Relaxed structures: Si0.03125Ge0.96875/Si0.40625Ge0.59375 on Si0.375Ge0.625(001)

Each layer is strained to the substrate's lattice, and an alloy is one quasirandom cell.

A superlattice of the two layers (Ge75Si21), relaxed in r2SCAN:
96
Lattice="7.8743 0 0 0 7.8743 0 0 0 33.7272" pbc="T T T"
Si 7.87 0.004 0.714
Ge 0.002 3.933 0.706
Ge 3.936 3.958 0.691
Ge 3.941 7.853 0.711
Ge 1.941 0.002 2.108
Ge 1.972 3.935 2.129
Ge 5.903 3.941 2.128
Ge 5.934 7.87 2.116
Ge 5.908 1.966 3.549
Ge 1.964 5.91 3.548
Ge 1.967 1.964 3.551
Ge 5.911 5.909 3.555
Ge 0 1.969 4.98
Ge 3.938 1.965 4.978
Ge 0.001 5.905 4.984
Ge 3.936 5.909 4.977
Ge 0 0.001 6.408
Ge 3.937 0 6.41
Ge 0.001 3.936 6.409
Ge 3.937 3.937 6.411
Ge 1.968 0 7.836
Ge 5.907 0 7.836
Ge 1.964 3.937 7.842
Ge 5.911 3.937 7.841
Ge 1.963 1.965 9.268
Ge 5.911 1.965 9.268
Ge 1.963 5.909 9.268
Ge 5.912 5.909 9.267
Ge 0 1.942 10.711
Ge 3.938 1.97 10.686
Ge 0 5.932 10.711
Ge 3.938 5.904 10.685
Si 0.001 -0.001 12.11
Ge 3.937 0 12.106
Ge -0.001 3.938 12.117
Ge 3.938 3.937 12.116
Ge 5.931 0 13.506
Ge 1.968 3.938 13.542
Ge 5.907 3.937 13.548
Ge 1.943 7.873 13.509
Ge 1.966 1.958 14.951
Ge 5.909 1.953 14.958
Ge 1.967 5.916 14.958
Ge 5.907 5.922 14.955
Ge 0.004 1.938 16.387
Ge 3.934 1.957 16.388
Ge 3.94 5.917 16.395
Ge 7.872 5.936 16.385
Si 3.941 3.933 17.749
Si 3.919 0.004 17.781
Ge 7.868 3.939 17.774
Si 0.019 7.872 17.792
Ge 5.902 0.02 19.15
Ge 2.003 3.941 19.145
Si 1.972 7.872 19.115
Ge 5.869 3.916 19.172
Ge 1.973 1.932 20.525
Si 5.9 1.962 20.55
Ge 2.001 5.944 20.541
Ge 5.876 5.911 20.584
Ge 3.961 1.955 21.936
Ge 7.85 1.959 21.937
Ge 0.015 5.914 21.962
Si 3.924 5.918 21.959
Ge 3.908 3.959 23.332
Ge 7.87 0.004 23.402
Ge 0.028 3.931 23.371
Ge 3.939 7.85 23.363
Si 1.985 0.025 24.749
Si 1.982 3.911 24.753
Ge 5.893 3.968 24.759
Si 5.887 7.846 24.755
Ge 5.87 1.935 26.125
Si 2.005 1.964 26.096
Ge 1.999 5.909 26.1
Si 5.874 5.94 26.131
Ge 0.036 1.934 27.478
Si 3.904 1.963 27.501
Si 3.956 5.914 27.506
Ge 7.851 5.942 27.484
Si 3.91 0.004 28.841
Si 3.94 3.935 28.819
Si 0.027 0.001 28.889
Ge 7.869 3.938 28.864
Ge 5.893 0.028 30.221
Ge 2.004 3.949 30.229
Si 1.981 7.865 30.208
Ge 5.867 3.909 30.252
Ge 1.975 1.936 31.604
Si 5.899 1.958 31.633
Ge 2.005 5.942 31.638
Ge 5.873 5.916 31.651
Ge 7.852 1.938 33.021
Ge 3.959 1.957 33.019
Ge 0.004 5.937 33.045
Si 3.936 5.918 33.044
